Relaxed surfaces of RbBi2 (P63/mmc)

Miller indices refer to the conventional cell with roughly a = 6.8 Å, c = 11.2 Å. A slab's termination, or an adsorbate's site, needn't be the most stable one. Unless it was free, the lattice is the bulk crystal's, which may come from another functional.

A (10-11) slab (48 Bi and 24 Rb atoms), relaxed in r2SCAN+rVV10:
72
Lattice="13.1791 0 0 -3.3766 12.9073 0 0 0 31.3501" pbc="T T F"
Bi 5.021 1.219 8.112
Rb 9.322 5.865 8.388
Rb 7.632 12.423 8.533
Bi 2.116 0.559 8.643
Bi -0.151 6.869 8.669
Rb 2.697 4.312 9.058
Rb 1.147 10.435 9.071
Bi 6.498 3.484 9.937
Bi 5.704 6.746 9.996
Bi 7.324 0.248 10.106
Bi 4.939 9.962 10.228
Bi 9.555 2.559 10.604
Bi 7.88 8.893 10.644
Bi 0.147 1.789 10.823
Bi -0.863 4.887 10.83
Bi -1.729 8.231 10.843
Bi -2.354 11.441 10.827
Rb 2.173 7.455 11.749
Rb 3.955 1.088 11.875
Bi 5.028 4.836 12.323
Rb 7.163 12.225 12.498
Rb 8.753 5.766 12.609
Bi 3.263 11.135 12.672
Bi 1.351 3.817 13.03
Bi -0.232 10.336 12.964
Bi 11.397 2.918 13.593
Bi 9.714 9.566 13.605
Rb 7.432 2.037 13.684
Rb 5.808 8.341 13.746
Rb 0.972 0.26 14.454
Rb -0.85 6.718 14.462
Bi 3.028 5.979 15.306
Bi 2.329 9.227 15.276
Bi 1.489 12.429 15.325
Bi 3.924 2.781 15.37
Bi 4.799 11.619 15.477
Bi 6.364 5.093 15.873
Bi 10.616 1.023 15.98
Bi 9.675 4.282 16.025
Bi 8.135 10.732 16.044
Bi 8.835 7.484 16.074
Rb 0.389 3.543 16.897
Rb -1.166 9.993 16.888
Rb 5.355 8.37 17.604
Rb 7.109 1.767 17.666
Bi 1.449 7.145 17.745
Bi 3.143 0.886 17.757
Bi -3.366 12.894 18.32
Bi 11.395 6.375 18.386
Bi 7.9 5.576 18.678
Rb 2.411 10.945 18.741
Rb 4 4.486 18.852
Bi 6.135 11.875 19.028
Rb 10.585 2.715 19.475
Rb 8.991 9.256 19.601
Bi 1.214 2.015 20.528
Bi 0.339 5.27 20.523
Bi -0.287 8.48 20.507
Bi -1.152 11.824 20.52
Bi 4.985 1.244 20.746
Bi 3.283 7.818 20.706
Bi 6.225 6.749 21.122
Bi 7.216 3.555 21.245
Bi 8.042 0.319 21.413
Bi 5.46 9.965 21.354
Rb 10.017 6.276 22.279
Rb 8.466 12.399 22.292
Bi -0.755 3.244 22.707
Bi -1.865 9.842 22.681
Rb 3.532 4.288 22.817
Rb 1.841 10.846 22.962
Bi 9.52 2.585 23.238

A (10-11) slab (64 Bi and 32 Rb atoms), relaxed in r2SCAN+rVV10:
96
Lattice="13.1791 0 0 -3.3766 12.9073 0 0 0 36.5002" pbc="T T F"
Bi 5.161 1.499 8.158
Rb 9.352 6.087 8.397
Rb 7.723 12.597 8.54
Bi 2.259 0.792 8.618
Bi -0.065 7.123 8.553
Rb 2.784 4.548 8.992
Rb 1.207 10.662 9.001
Bi 7.466 0.414 10.039
Bi 6.597 3.646 10.071
Bi 5.799 6.869 10.058
Bi 4.958 10.107 10.112
Bi 7.872 9.119 10.648
Bi 9.78 2.787 10.73
Bi 0.197 1.993 10.778
Bi -0.772 5.129 10.761
Bi -1.63 8.431 10.768
Bi -2.285 11.666 10.841
Rb 2.272 7.633 11.677
Rb 4.071 1.175 11.873
Bi 5.04 4.928 12.505
Rb 8.863 5.953 12.648
Bi 3.348 11.284 12.571
Rb 7.178 12.386 12.596
Bi 1.525 3.973 12.885
Bi -0.201 10.431 12.93
Bi 11.566 3.085 13.482
Bi 9.812 9.753 13.483
Rb 7.54 2.09 13.702
Rb 5.867 8.509 13.741
Rb -0.741 6.803 14.436
Rb 1.027 0.418 14.478
Bi 2.369 9.384 15.183
Bi 4.044 2.96 15.266
Bi 3.163 6.084 15.312
Bi 1.575 12.52 15.361
Bi 6.328 5.17 15.737
Bi 4.71 11.648 15.675
Bi 8.197 10.789 16.047
Bi 10.601 1.069 16.117
Bi 9.761 4.336 16.057
Bi 8.963 7.541 16.176
Rb 0.501 3.585 16.847
Rb -1.145 10.008 16.84
Rb 7.075 1.908 17.683
Rb 5.384 8.375 17.692
Bi 3.129 0.754 17.921
Bi 1.538 7.19 17.867
Bi 9.668 12.881 18.25
Bi 11.299 6.394 18.251
Bi 8.034 5.614 18.579
Bi 6.249 12.085 18.633
Rb 4.089 4.46 18.817
Rb 2.403 10.9 18.808
Rb 10.663 2.783 19.653
Rb 8.932 9.267 19.66
Bi -1.176 11.735 20.324
Bi 1.402 2.032 20.443
Bi 0.563 5.299 20.384
Bi -0.41 8.486 20.454
Bi 4.836 1.198 20.763
Bi 3.077 7.627 20.825
Bi 6.212 6.756 21.14
Bi 8.001 0.284 21.188
Bi 7.119 3.408 21.234
Bi 5.418 9.892 21.318
Rb 10.136 5.951 22.022
Rb 8.528 12.472 22.064
Rb 3.624 4.278 22.798
Rb 1.92 10.766 22.76
Bi -0.402 3.283 23.018
Bi -2.025 9.522 23.017
Bi 9.638 2.395 23.615
Bi 7.988 8.845 23.57
Rb 2.3 0.415 23.852
Rb 0.609 6.889 23.904
Bi 4.439 7.991 23.929
Bi 6.123 1.44 23.995
Rb 7.092 5.193 24.627
Rb 5.515 11.642 24.823
Bi 11.936 1.239 25.739
Bi 10.967 4.375 25.722
Bi 10.072 7.609 25.659
Bi 9.417 10.844 25.732
Bi 1.384 3.581 25.77
Bi -0.085 10.156 25.852
Bi 4.567 2.722 26.429
Bi 2.829 9.168 26.388
Bi 1.988 12.406 26.442
Bi 3.697 5.954 26.461
Rb 8.379 1.821 27.508
Rb 6.58 8.613 27.499
Bi 8.904 5.577 27.882
Bi 7.852 12.153 27.947
Rb 0.064 6.679 27.96
Rb 1.811 0.281 28.103
Bi 6.003 4.869 28.342

A (10-12) slab (24 Bi and 12 Rb atoms), relaxed in r2SCAN+rVV10:
36
Lattice="6.6708 0 0 0 16.2077 0 0 0 27.7275" pbc="T T F"
Rb 0 4.847 8.04
Bi 1.671 1.233 8.529
Bi 5 1.233 8.529
Rb 3.335 13.871 8.836
Bi 0 8.547 9.286
Bi 3.335 3.512 9.743
Bi 0 11.554 9.813
Rb 3.335 10.002 10.481
Bi 0 15.648 10.462
Bi 1.681 6.687 11.132
Bi 4.99 6.687 11.132
Rb 0 3.083 11.756
Rb 3.335 0.586 12.122
Bi 1.671 13.112 12.412
Bi 5 13.112 12.412
Rb 0 9.631 13.068
Bi 3.335 4.428 13.469
Bi 3.335 7.838 13.864
Bi 0 15.942 13.864
Bi 3.335 11.248 14.258
Rb 0 6.045 14.66
Bi 1.671 2.564 15.315
Bi 5 2.564 15.315
Rb 3.335 15.09 15.605
Rb 0 12.593 15.971
Bi 1.681 8.988 16.595
Bi 4.99 8.988 16.595
Rb 3.335 5.674 17.246
Bi 0 0.028 17.265
Bi 0 4.121 17.915
Bi 3.335 12.163 17.984
Bi 0 7.129 18.441
Rb 3.335 1.805 18.891
Bi 1.671 14.443 19.198
Bi 5 14.443 19.198
Rb 0 10.829 19.687

A (10-10) slab (16 Bi and 8 Rb atoms), relaxed in r2SCAN+rVV10:
24
Lattice="6.6708 0 0 0 11.3661 0 0 0 27.4542" pbc="T T F"
Bi 0 6.381 8.094
Bi 1.718 8.642 8.887
Bi 4.953 8.642 8.887
Rb 3.335 0.633 9.676
Rb 3.335 5.026 9.754
Bi 0 2.713 10.071
Bi 3.335 8.412 11.613
Rb 0 6.266 11.868
Rb 0 10.521 11.859
Bi 1.672 2.698 12.625
Bi 4.998 2.698 12.625
Bi 3.335 11.235 13.64
Bi 3.335 5.552 13.814
Bi 1.672 8.381 14.829
Bi 4.998 8.381 14.829
Rb 0 0.583 15.587
Rb 0 4.838 15.596
Bi 3.335 2.729 15.841
Bi 0 8.396 17.383
Rb 3.335 10.709 17.7
Rb 3.335 6.316 17.778
Bi 1.718 2.959 18.567
Bi 4.953 2.959 18.567
Bi 0 0.698 19.36

A (10-14) slab (40 Bi and 20 Rb atoms), relaxed in r2SCAN+rVV10 with the first 22 atoms held:
60
Lattice="6.6708 0 0 0 25.7525 0 0 0 29.5012" pbc="T T F"
Rb 0 21.032 12.406
Bi 1.665 2.9 12.625
Bi 5.005 2.9 12.625
Bi 0 14.913 13.05
Rb 3.335 6.428 13.256
Rb 0 8.789 13.695
Bi 3.335 0.304 13.902
Bi 1.67 12.317 14.326
Bi 5.001 12.317 14.326
Rb 3.335 19.938 14.545
Bi 0 5.017 14.751
Bi 0 17.893 14.751
Rb 3.335 15.848 14.956
Bi 1.67 23.468 15.175
Bi 5.001 23.468 15.175
Bi 3.335 9.729 15.599
Rb 0 1.244 15.806
Rb 3.335 3.605 16.245
Bi 0 20.872 16.452
Bi 1.665 7.133 16.876
Bi 5.005 7.133 16.876
Rb 0 14.754 17.095
Bi 0 25.446 8.381
Rb 0 19.445 8.622
Bi 1.679 22.974 9.314
Bi 4.991 22.974 9.314
Rb 3.335 4.753 9.369
Rb 3.335 0.623 9.764
Bi 0 2.433 9.822
Bi 0 15.428 10.004
Bi 1.688 8.143 10.118
Bi 4.983 8.143 10.118
Rb 0 11.54 10.73
Bi 3.335 20.19 10.688
Rb 3.335 14.012 11.21
Bi 0 5.805 11.384
Bi 1.676 17.592 11.638
Bi 4.995 17.592 11.638
Bi 3.335 9.987 12.03
Bi 3.335 23.227 12.044
Rb 0 25.129 12.186
Rb 0 10.657 17.315
Bi 3.335 0.046 17.471
Bi 3.335 12.558 17.458
Bi 1.676 18.193 17.863
Bi 4.995 18.193 17.863
Bi 0 4.228 18.117
Rb 3.335 21.773 18.291
Bi 3.335 15.595 18.813
Rb 0 24.246 18.771
Bi 1.688 1.89 19.383
Bi 4.983 1.89 19.383
Bi 0 20.358 19.497
Bi 0 7.6 19.679
Rb 3.335 9.41 19.738
Rb 3.335 5.28 20.132
Bi 1.679 12.812 20.187
Bi 4.991 12.812 20.187
Rb 0 16.341 20.88
Bi 0 10.339 21.12

A (10-11) slab (24 Bi and 12 Rb atoms), relaxed in r2SCAN+rVV10 with the first 15 atoms held:
36
Lattice="6.6708 0 0 3.3354 12.75 0 0 0 30.9234" pbc="T T F"
Rb 3.335 9.9 12.567
Bi 3.335 5.853 12.673
Bi 3.335 2.449 13.1
Bi 6.671 11.794 13.527
Rb 6.671 7.747 13.633
Rb 6.671 0.936 14.491
Bi 1.67 4.546 15.245
Bi 5.001 4.546 15.245
Bi 3.335 7.515 15.675
Bi 5.001 10.483 16.105
Bi 8.341 10.483 16.105
Rb 3.335 1.344 16.859
Rb 6.671 7.282 17.717
Bi 6.671 3.235 17.823
Bi 3.335 12.581 18.25
Bi 6.671 5.281 8.168
Rb 3.335 10.536 8.519
Bi 6.671 2.163 8.742
Rb 3.335 3.718 9.164
Bi 5.061 7.154 10.094
Bi 8.281 7.154 10.094
Bi 6.671 10.087 10.692
Bi 1.709 0.545 10.839
Bi 4.962 0.545 10.839
Rb 6.671 4.06 11.883
Rb 3.335 4.983 18.768
Bi 3.335 8.855 18.887
Rb 6.671 10.892 19.647
Bi 1.637 1.679 20.477
Bi 5.034 1.679 20.477
Bi 6.671 5.085 20.754
Bi 5.01 7.664 21.311
Bi 8.332 7.664 21.311
Rb 3.335 11.249 22.211
Bi 3.335 0.449 22.684
Rb 3.335 4.307 22.905

A (21-30) slab (40 Bi and 20 Rb atoms), relaxed in r2SCAN+rVV10:
60
Lattice="11.3661 0 0 0 17.6494 0 0 0 26.094" pbc="T T F"
Rb 6.179 16.452 7.793
Rb 10.87 16.452 7.793
Bi 8.525 7.923 8.135
Bi 2.842 5.845 8.5
Bi 2.842 14.565 8.492
Bi 8.525 1.81 9.038
Bi 5.702 12.785 8.963
Bi 11.347 12.785 8.963
Bi 8.525 10.797 9.058
Rb 0.693 9.039 9.157
Rb 4.99 9.039 9.157
Bi 2.842 17.53 9.514
Rb 6.383 5.051 9.734
Rb 10.666 5.051 9.734
Bi 8.525 14.101 9.986
Bi 2.842 3.35 10.302
Bi 2.842 12.149 10.505
Bi 0.058 1.288 10.691
Bi 5.625 1.288 10.691
Bi 8.525 17.042 11.045
Bi 8.525 8.267 11.103
Bi 2.842 6.322 11.444
Rb 0.704 15.136 11.778
Rb 4.979 15.136 11.778
Bi 8.525 2.647 12.137
Rb 6.43 11.376 12.444
Rb 10.619 11.376 12.444
Bi 2.842 0.561 12.593
Bi 2.842 9.526 12.787
Bi 0 7.564 13.047
Bi 5.683 7.564 13.047
Bi 8.525 5.602 13.307
Bi 8.525 14.567 13.501
Rb 0.747 3.752 13.65
Rb 4.936 3.752 13.65
Bi 2.842 12.481 13.956
Rb 6.387 17.641 14.316
Rb 10.662 17.641 14.316
Bi 8.525 8.806 14.65
Bi 2.842 6.861 14.991
Bi 2.842 15.735 15.049
Bi 5.741 13.84 15.403
Bi 11.308 13.84 15.403
Bi 8.525 2.979 15.589
Bi 8.525 11.778 15.792
Bi 2.842 1.027 16.108
Rb 0.7 10.077 16.36
Rb 4.983 10.077 16.36
Bi 8.525 15.247 16.58
Rb 6.376 6.089 16.937
Rb 10.673 6.089 16.937
Bi 2.842 4.331 17.036
Bi 0.019 2.343 17.131
Bi 5.664 2.343 17.131
Bi 2.842 13.319 17.056
Bi 8.525 0.563 17.602
Bi 8.525 9.283 17.594
Bi 2.842 7.205 17.959
Rb 0.496 16.326 18.301
Rb 5.187 16.326 18.301

A (21-31) slab (40 Bi and 20 Rb atoms), relaxed in r2SCAN+rVV10 with the first 25 atoms held:
60
Lattice="13.1791 0 0 4.7377 15.4998 0 0 0 28.4136" pbc="T T F"
Bi 11.491 0.516 12.062
Bi 13.098 3.542 12.242
Bi 8.877 11.295 12.239
Rb 2.144 6.91 12.555
Rb 5.357 12.966 12.913
Bi 8.197 0.156 12.954
Bi 3.213 3.185 13.135
Bi 11.408 6.215 13.315
Rb 5.807 8.904 13.357
Rb 9.02 14.961 13.714
Bi 6.507 2.829 14.028
Bi 15.466 10.575 14.031
Bi 8.114 5.855 14.207
Bi 0.762 1.134 14.383
Bi 9.722 8.88 14.386
Rb 11.946 12.248 14.7
Rb 10.422 2.805 15.057
Bi 4.821 5.494 15.098
Bi 13.015 8.524 15.279
Bi 8.031 11.553 15.46
Rb 15.609 14.243 15.501
Rb 14.084 4.8 15.858
Bi 7.352 0.414 16.175
Bi 3.13 8.167 16.172
Bi 4.738 11.193 16.351
Bi 2.529 0.484 8.153
Bi 6.39 5.024 8.789
Rb 17.344 13.717 8.928
Rb 2.445 4.236 9.189
Bi 4.674 7.417 9.552
Bi 7.973 13.682 9.942
Bi 5.875 10.207 9.997
Rb 5.524 1.504 10.237
Bi 12.232 5.904 10.44
Rb 8.656 7.589 10.545
Bi 16.196 10.38 10.923
Bi 1.632 0.79 11.015
Rb 9.295 3.524 11.004
Bi 10.887 13.296 11.089
Rb 12.444 9.717 11.309
Bi 5.6 5.277 11.67
Bi 14.729 13.003 12.068
Bi 6.351 14.279 16.473
Bi 10.468 6.453 16.665
Rb 3.683 2.02 17.087
Bi 9.387 13.682 17.231
Bi 12.808 1.213 17.44
Rb 6.911 8.195 17.413
Bi 14.688 10.865 17.423
Rb 7.372 4.058 17.943
Bi 3.928 5.821 17.953
Rb 10.679 10.2 18.259
Bi 9.405 0.647 18.424
Bi 12.753 13.327 18.455
Bi 10.97 4.04 18.724
Rb 13.684 7.33 19.2
Bi 13.786 3.288 19.341
Rb 16.877 13.447 19.53
Bi 9.795 6.716 19.573
Bi 13.868 11.21 20.275

A (21-31) slab (64 Bi and 32 Rb atoms), relaxed in r2SCAN+rVV10 with the first 25 atoms held:
96
Lattice="13.1791 0 0 4.7377 15.4998 0 0 0 34.8466" pbc="T T F"
Bi 13.015 8.524 15.279
Bi 8.031 11.553 15.46
Rb 15.609 14.243 15.501
Rb 14.084 4.8 15.858
Bi 7.352 0.414 16.175
Bi 3.13 8.167 16.172
Bi 4.738 11.193 16.351
Bi 10.565 6.473 16.527
Bi 6.345 14.219 16.53
Rb 3.832 2.087 16.844
Rb 7.045 8.143 17.201
Bi 14.623 10.833 17.243
Bi 9.639 13.863 17.423
Bi 13.096 1.392 17.604
Rb 7.495 4.082 17.645
Rb 10.708 10.138 18.003
Bi 3.975 5.753 18.319
Bi 12.932 13.506 18.316
Bi 9.803 1.032 18.495
Bi 11.41 4.058 18.675
Bi 7.188 11.811 18.672
Rb 13.635 7.426 18.988
Rb 16.848 13.482 19.346
Bi 6.509 0.672 19.387
Bi 1.525 3.701 19.568
Bi 2.662 0.52 8.112
Bi 6.468 5.124 8.873
Rb 4.401 13.729 8.87
Rb 2.561 4.325 9.058
Bi 4.829 7.522 9.694
Rb 5.714 1.563 10.008
Bi 8.176 13.823 10.031
Bi 6.125 10.275 10.195
Bi 12.379 5.978 10.277
Rb 8.821 7.634 10.513
Rb 9.473 3.504 10.838
Bi 16.355 10.464 10.823
Bi 1.835 0.88 10.997
Bi 11.131 13.437 11.126
Rb 12.579 9.781 11.325
Bi 5.707 5.241 11.782
Bi 14.901 13.105 11.869
Bi 11.667 0.498 12.082
Bi 13.203 3.65 12.133
Bi 9.03 11.289 12.255
Bi 8.227 0.164 12.562
Rb 2.215 6.92 12.567
Bi 3.302 3.158 12.866
Rb 5.517 12.951 12.902
Bi 11.483 6.219 13.154
Rb 5.897 8.743 13.547
Bi 15.579 10.685 13.826
Rb 9.008 15.028 13.782
Bi 6.616 2.733 13.982
Bi 8.261 5.667 14.03
Bi 9.796 8.946 14.251
Bi 0.658 0.996 14.42
Rb 12.039 12.299 14.684
Rb 10.448 2.746 15.012
Bi 4.784 5.427 15.345
Bi 9.753 6.791 19.518
Rb 4.122 9.451 19.867
Rb 2.631 0.032 20.11
Bi 13.822 11.122 20.201
Bi 4.824 3.395 20.603
Bi 12.31 1.603 20.837
Bi 7.983 9.423 20.781
Bi 6.352 6.454 20.895
Rb 10.289 12.712 21.115
Rb 8.645 3.386 21.396
Bi 3.106 5.975 21.675
Bi 6.371 12.155 21.948
Rb 13.772 14.692 21.871
Bi 11.524 9.048 21.975
Rb 12.283 5.243 22.358
Bi 14.618 8.682 22.736
Bi 5.459 1.107 22.773
Bi 16.378 12.036 22.829
Bi 8.891 7.16 23.006
Bi 4.68 14.775 23.102
Rb 1.851 2.542 23.635
Bi 7.922 14.302 23.676
Bi 13.002 11.359 23.783
Bi 10.801 1.519 23.921
Rb 5.148 8.822 23.951
Rb 5.588 4.638 24.511
Bi 2.159 6.338 24.524
Rb 8.972 10.782 24.731
Bi 11.201 13.877 24.774
Bi 7.742 1.271 24.959
Bi 9.188 4.604 24.984
Rb 11.98 7.795 25.781
Bi 11.782 3.488 25.905
Bi 8.146 7.279 25.934
Rb 15.174 13.91 26.112
Bi 12.155 11.69 26.63

A (22-41) slab (56 Bi and 28 Rb atoms), relaxed in r2SCAN+rVV10 with the first 33 atoms held:
84
Lattice="11.5542 0 0 5.7771 22.9756 0 0 0 29.105" pbc="T T F"
Rb 13.48 21.297 12.386
Bi 5.777 22.007 12.49
Rb 9.629 22.718 12.594
Bi 9.631 1.843 12.902
Bi 6.739 13.331 12.9
Bi 12.516 13.33 12.905
Rb 3.851 3.944 13.211
Bi 11.554 4.654 13.315
Rb 7.703 5.365 13.419
Bi 1.923 7.466 13.727
Bi 4.816 18.954 13.725
Bi 10.593 18.953 13.73
Rb 7.703 9.567 14.036
Bi 11.554 10.277 14.14
Rb 3.851 10.988 14.244
Bi 0.961 1.601 14.55
Bi 6.739 1.601 14.555
Bi 9.631 13.089 14.552
Rb 3.851 15.19 14.861
Bi 11.554 15.9 14.965
Rb 7.703 16.611 15.069
Bi 4.816 7.223 15.38
Bi 10.593 7.224 15.375
Bi 13.477 18.712 15.378
Rb 7.703 20.812 15.686
Bi 11.554 21.523 15.79
Rb 15.406 22.233 15.894
Bi 3.854 1.359 16.203
Bi 6.739 12.846 16.205
Bi 12.516 12.847 16.2
Rb 9.629 3.46 16.511
Bi 5.777 4.17 16.615
Rb 1.926 4.881 16.719
Bi 0.994 2.389 8.114
Bi 10.407 8.102 8.907
Rb 8.007 21.791 8.921
Rb 9.557 0.217 9.176
Bi 5.723 0.473 9.365
Bi 3.696 2.699 9.452
Rb 9.545 4.498 9.525
Rb 1.925 5.912 9.78
Bi 12.479 13.784 9.922
Bi 5.821 5.542 10.178
Bi 7.75 8.049 10.341
Rb 13.424 10.133 10.427
Bi 4.965 19.734 10.443
Rb 9.501 11.456 10.625
Bi 10.511 19.466 10.786
Bi 5.654 10.977 11.044
Bi 0.97 2.139 11.133
Bi 3.704 13.556 11.222
Rb 9.515 15.773 11.326
Bi 6.803 2.447 11.372
Rb 13.559 17.167 11.363
Bi 10.503 7.637 11.902
Bi 5.659 16.219 11.862
Bi 7.62 19.208 11.888
Bi 4.62 7.87 11.991
Bi 7.769 6.899 16.894
Bi 4.729 18.533 17.004
Bi 10.521 18.523 17.199
Rb 13.613 9.17 17.395
Bi 5.627 10.31 17.434
Bi 1.03 1.419 17.742
Rb 9.515 10.366 17.769
Bi 6.81 1.211 18.015
Bi 3.778 12.74 17.972
Bi 5.972 16.071 18.276
Rb 9.595 14.774 18.389
Bi 10.769 6.765 18.544
Bi 4.748 6.558 18.582
Rb 13.614 16.083 18.705
Bi 7.809 18.453 18.896
Bi 5.654 21.974 19.132
Bi 12.551 12.356 19.159
Rb 13.591 20.508 19.262
Rb 9.57 21.762 19.518
Bi 9.513 1.336 19.762
Bi 11.721 4.24 19.907
Rb 3.859 3.047 19.977
Bi 2.064 6.59 20.161
Bi 10.552 18.033 20.151
Rb 7.824 4.73 20.258
Bi 6.839 0.822 21.035

A (20-23) slab (40 Bi and 20 Rb atoms), relaxed in r2SCAN+rVV10 with the first 27 atoms held:
60
Lattice="6.6708 0 0 3.3354 28.5854 0 0 0 29.0219" pbc="T T F"
Bi 6.671 18.077 12.214
Rb 6.671 24.361 12.161
Rb 6.671 11.794 12.266
Rb 3.335 2.63 12.544
Bi 3.335 6.63 13.169
Bi 5.005 20.92 13.172
Bi 8.336 20.92 13.172
Bi 3.335 10.055 13.362
Bi 3.335 13.481 13.556
Bi 5.001 27.776 13.553
Bi 8.341 27.776 13.553
Rb 3.335 17.481 14.181
Bi 6.671 2.033 14.511
Rb 6.671 8.317 14.458
Rb 3.335 24.335 14.563
Rb 6.671 15.171 14.841
Bi 1.665 4.876 15.469
Bi 5.005 4.876 15.469
Bi 6.671 19.171 15.466
Bi 6.671 22.597 15.659
Bi 1.67 11.732 15.85
Bi 5.001 11.732 15.85
Bi 6.671 26.022 15.853
Rb 3.335 1.437 16.478
Bi 3.335 14.575 16.808
Rb 3.335 20.858 16.755
Rb 3.335 8.291 16.861
Rb 6.671 6.404 7.971
Bi 6.671 10.15 8.825
Bi 1.693 2.881 9.052
Bi 4.978 2.881 9.052
Rb 3.335 12.075 9.666
Rb 6.671 27.897 9.869
Bi 3.335 5.354 9.969
Rb 3.335 18.788 10.261
Bi 1.702 8.601 10.802
Bi 4.969 8.601 10.802
Bi 3.335 22.664 11.036
Bi 6.671 1.258 11.214
Bi 3.335 25.708 11.178
Bi 5.006 15.32 11.476
Bi 8.336 15.32 11.476
Rb 6.671 5.077 11.93
Rb 3.335 27.576 17.116
Bi 4.96 17.516 17.719
Bi 8.382 17.516 17.719
Bi 6.671 2.8 17.872
Bi 6.671 6.901 17.856
Bi 6.671 9.966 17.918
Bi 5.026 23.992 18.2
Bi 8.316 23.992 18.2
Rb 6.671 13.927 18.755
Rb 3.335 4.786 19.173
Bi 6.671 27.438 19.166
Rb 6.671 20.659 19.409
Bi 1.672 1.261 20.079
Bi 4.999 1.261 20.079
Bi 3.335 19.122 20.054
Bi 3.335 22.193 20.191
Rb 3.335 26.247 21.001

A (0001) slab (16 Bi and 8 Rb atoms), relaxed in r2SCAN+rVV10 with the first 6 atoms held:
24
Lattice="6.6708 0 0 0 11.5542 0 0 0 27.2661" pbc="T T F"
Rb 0 3.851 12.915
Rb 3.335 9.629 12.915
Bi 0 0 13.633
Bi 3.335 5.777 13.633
Rb 3.335 1.926 14.351
Rb 0 7.703 14.351
Bi 0 11.536 8.314
Rb 0 3.906 8.725
Rb 3.335 9.548 8.715
Bi 1.696 1.035 10.718
Bi 4.975 1.035 10.718
Bi 0 9.507 10.782
Bi 3.335 3.801 10.851
Bi 1.655 6.727 10.93
Bi 5.016 6.727 10.93
Bi 1.681 10.605 16.336
Bi 4.99 10.605 16.336
Bi 0 1.977 16.415
Bi 1.639 4.742 16.548
Bi 5.031 4.742 16.548
Bi 3.335 7.824 16.484
Rb 3.335 1.871 18.541
Rb 0 7.783 18.551
Bi 3.335 5.796 18.952

A (21-34) slab (56 Bi and 28 Rb atoms), relaxed in r2SCAN+rVV10 with the first 34 atoms held:
84
Lattice="16.2077 0 0 7.9708 15.6094 0 0 0 28.7462" pbc="T T F"
Rb 5.729 5.874 12.139
Bi 12.578 13.762 12.277
Bi 9.278 4.184 12.565
Bi 21.367 11.985 12.568
Rb 11.087 10.127 12.716
Bi 11.956 6.309 12.856
Bi 15.942 14.114 12.856
Rb 12.825 2.492 12.996
Bi 2.545 0.633 13.144
Bi 14.634 8.434 13.147
Bi 19.305 14.465 13.435
Rb 18.184 6.744 13.573
Rb 17.818 10.828 13.871
Bi 16.696 3.107 14.009
Bi 9.278 1.329 14.299
Bi 5.16 9.138 14.297
Rb 23.176 15.081 14.448
Bi 3.852 3.458 14.587
Bi 7.838 11.263 14.587
Rb 8.707 7.445 14.727
Bi 14.634 5.587 14.876
Bi 10.516 13.388 14.878
Bi 7.216 3.81 15.166
Rb 14.065 11.698 15.304
Rb 5.729 0.172 15.602
Bi 12.578 8.061 15.74
Bi 5.16 6.283 16.031
Bi 17.249 14.092 16.028
Rb 11.087 4.425 16.179
Bi 11.956 0.607 16.319
Bi 15.942 8.412 16.319
Rb 20.796 12.399 16.458
Bi 14.634 2.732 16.609
Bi 10.516 10.541 16.607
Bi 6.653 1.422 8.178
Rb 6.358 7.535 8.403
Bi 4.741 3.804 8.869
Rb 3.05 0.297 9.186
Bi 13.393 2.132 9.236
Bi 9.498 9.971 9.293
Rb 12.954 8.209 9.35
Bi 7.75 3.956 9.487
Bi 11.883 11.959 9.598
Bi 18.831 6.413 9.692
Bi 14.709 14.358 9.817
Rb 18.221 12.339 10.013
Bi 11.572 4.541 10.143
Rb 9.868 0.997 10.351
Bi 16.737 8.728 10.657
Bi 9.454 7.242 10.821
Rb 15.365 5.102 10.917
Bi 21.29 15.029 10.862
Bi 15.725 1.343 11.071
Bi 19.822 8.941 11.131
Rb 8.522 13.195 11.182
Bi 2.763 3.634 11.329
Bi 14.588 11.26 11.395
Bi 7.388 9.572 11.635
Rb 6.07 1.753 12.02
Rb 1.903 0.9 16.906
Bi 19.294 8.741 17.017
Rb 17.775 5.141 17.217
Bi 8.304 12.873 17.491
Bi 4.899 3.249 17.79
Bi 8.055 5.731 17.901
Rb 7.084 9.354 17.924
Bi 17.167 11.059 17.989
Bi 10.467 7.632 18.116
Bi 12.069 13.636 18.085
Rb 8.522 1.872 18.318
Bi 15.154 13.655 18.444
Bi 22.358 15.458 18.472
Rb 13.946 5.813 18.886
Bi 12.396 2.164 19.037
Rb 13.484 10.175 19.137
Bi 17.064 8.303 19.318
Bi 4.964 0.605 19.54
Bi 16.057 2.59 19.53
Bi 20.16 10.53 19.65
Rb 18.888 14.177 19.805
Bi 22.459 12.515 19.872
Rb 4.555 6.492 19.954
Bi 2.839 2.869 20.117
Rb 9.381 14.762 20.726
